Relaxed structures: Mg3Cu2As2Te

One point defect at a time was put into Mg3Cu2As2Te: Mg vacancy (6-fold site); Te vacancy. The perfect cell has 32 atoms. Its lattice was held, and the atoms relaxed.

A neutral Mg vacancy (6-fold site) in Mg3Cu2As2Te (P4/mmm), 32-atom cell, relaxed in PBEsol (VASP):
{"group": "I4/mmm", "cell": {"a": 7.975, "c": 18.83}, "sites": [["As", "4e", 0, 0, 0.1663], ["As", "4e", 0, 0, 0.3407], ["As", "8g", 0, 0.5, 0.1601], ["Cu", "16n", 0, 0.2503, 0.2524], ["Mg", "2b", 0, 0, 0.5], ["Mg", "4c", 0, 0.5, 0], ["Mg", "16m", 0.2467, 0.2467, 0.1472], ["Te", "8h", 0.2445, 0.2445, 0]]}

A neutral Te vacancy in Mg3Cu2As2Te (P4/mmm), 32-atom cell, relaxed in PBEsol (VASP):
{"group": "I4/mmm", "cell": {"a": 7.975, "c": 18.83}, "sites": [["As", "16m", 0.2458, 0.2458, 0.3419], ["Cu", "16n", 0, 0.236, 0.2544], ["Mg", "4e", 0, 0, 0.148], ["Mg", "4e", 0, 0, 0.3723], ["Mg", "8g", 0, 0.5, 0.1522], ["Mg", "8h", 0.2369, 0.2369, 0.5], ["Te", "2a", 0, 0, 0], ["Te", "4c", 0, 0.5, 0]]}
